Relaxed surfaces of PrBiNi (F-43m)

Miller indices refer to the conventional cell with roughly a = 6.6 Å. A slab's termination, or an adsorbate's site, needn't be the most stable one. Unless it was free, the lattice is the bulk crystal's, which may come from another functional.

A (100) slab (10 Bi, 10 Ni and 10 Pr atoms), relaxed in r2SCAN+rVV10:
30
Lattice="6.6056 0 0 0 6.6056 0 0 0 32.074" pbc="T T F"
Ni 1.651 4.954 8.4
Bi 3.321 0.018 9.407
Bi 6.588 3.285 9.407
Pr 6.56 0.045 9.463
Pr 3.348 3.257 9.463
Ni 1.651 1.651 11.107
Ni 4.954 4.954 11.108
Bi 6.598 0.008 12.734
Pr 0.012 3.314 12.736
Bi 3.311 3.295 12.734
Pr 3.291 6.594 12.736
Ni 4.954 1.651 14.374
Ni 1.651 4.954 14.391
Pr 0 0 16.037
Bi 3.306 0 16.037
Pr 3.303 3.303 16.037
Bi 6.603 3.303 16.037
Ni 1.651 1.651 17.683
Ni 4.954 4.954 17.7
Pr 3.291 0.011 19.338
Pr 0.012 3.291 19.338
Bi 3.311 3.311 19.34
Bi 6.598 6.597 19.34
Ni 4.954 1.651 20.966
Ni 1.651 4.954 20.967
Pr 3.348 3.348 22.611
Pr 6.56 6.56 22.611
Bi 6.588 3.321 22.667
Bi 3.321 6.588 22.667
Ni 1.651 1.651 23.674

A (100) slab (5 Bi, 5 Ni and 5 Pr atoms), relaxed in r2SCAN+rVV10 with the first 6 atoms held:
15
Lattice="4.6709 0 0 0 4.6709 0 0 0 30.4226" pbc="T T F"
Pr 0 0 12.734
Bi 2.335 2.335 12.734
Ni 0 2.335 14.386
Bi 0 0 16.037
Pr 2.335 2.335 16.037
Ni 2.335 0 17.688
Ni 0 2.335 8.263
Bi 0 0 9.377
Pr 2.335 2.335 9.477
Ni 2.335 0 11.12
Pr 0 0 19.332
Bi 2.335 2.335 19.341
Ni 0 2.335 20.976
Bi 0 0 22.638
Pr 2.335 2.335 22.616

A (110) slab (7 Bi, 7 Ni and 7 Pr atoms), relaxed in r2SCAN+rVV10:
21
Lattice="4.6709 0 0 0 6.6056 0 0 0 29.5726" pbc="T T F"
Bi 0 3.269 7.668
Pr 0 6.594 7.801
Ni 2.335 1.672 8.041
Pr 2.335 3.289 10.099
Ni 0 5.03 10.061
Bi 2.335 6.571 10.112
Pr 0 0.011 12.45
Bi 0 3.311 12.449
Ni 2.335 1.639 12.469
Pr 2.335 3.291 14.786
Ni 0 4.964 14.786
Bi 2.335 6.59 14.786
Pr 0 0.011 17.123
Ni 2.335 1.639 17.104
Bi 0 3.311 17.124
Pr 2.335 3.289 19.474
Ni 0 5.03 19.512
Bi 2.335 6.571 19.461
Ni 2.335 1.672 21.532
Pr 0 6.594 21.771
Bi 0 3.269 21.904

A (210) slab (10 Bi, 10 Ni and 10 Pr atoms), relaxed in r2SCAN+rVV10 with the first 12 atoms held:
30
Lattice="6.6056 0 0 -3.3028 7.3853 0 0 0 29.5921" pbc="T T F"
Pr 0 1.477 12.211
Bi 3.303 1.477 12.211
Ni 1.651 6.647 12.95
Bi 0 4.431 13.688
Pr 3.303 4.431 13.688
Ni 1.651 2.216 14.427
Bi 0 0 15.165
Pr 3.303 0 15.165
Ni -1.651 5.17 15.904
Pr 0 2.954 16.642
Bi 3.303 2.954 16.642
Ni 4.954 0.739 17.381
Bi -0.107 7.245 7.736
Pr 6.51 0.077 7.901
Ni 1.609 5.249 8.781
Pr 3.361 2.859 9.2
Bi 0.065 2.986 9.206
Ni 1.605 0.732 9.994
Bi 3.333 5.871 10.735
Pr 0.004 5.904 10.752
Ni 4.908 3.657 11.44
Bi 0.045 5.931 18.1
Pr 3.33 5.907 18.123
Ni 1.622 3.704 18.854
Pr 3.317 1.541 19.585
Bi 0.055 1.444 19.684
Ni -1.683 6.582 20.076
Pr 0.071 4.5 21.021
Bi 3.309 4.612 21.229
Ni 4.987 2.614 21.328

A (310) slab (10 Bi, 10 Ni and 10 Pr atoms), relaxed in r2SCAN+rVV10 with the first 9 atoms held:
30
Lattice="6.6056 0 0 0 10.4444 0 0 0 26.0044" pbc="T T F"
Pr 0 2.089 11.958
Bi 3.303 2.089 11.958
Ni 1.651 7.311 11.958
Ni 4.954 0 13.002
Bi 0 5.222 13.002
Pr 3.303 5.222 13.002
Ni 1.651 3.133 14.047
Pr 0 8.356 14.047
Bi 3.303 8.356 14.047
Bi 3.192 10.351 7.765
Pr 6.492 0.1 7.895
Bi 0.021 3.132 8.823
Pr 3.33 3.083 8.83
Ni 4.932 8.475 9.07
Pr 0.099 6.224 9.847
Bi 3.403 6.262 9.8
Ni 1.628 1.04 9.88
Ni 4.958 4.179 10.9
Bi 0.043 9.387 10.927
Pr 3.322 9.393 10.923
Pr 3.314 1.067 15.069
Ni 4.893 6.31 15.097
Bi 0.058 1.016 15.164
Ni 1.601 9.302 15.895
Pr 0.017 4.276 16.115
Bi 3.317 4.226 16.228
Ni 4.993 2.287 16.691
Pr 3.366 7.422 17.158
Bi 6.594 7.575 17.326
Ni 1.651 5.615 17.688
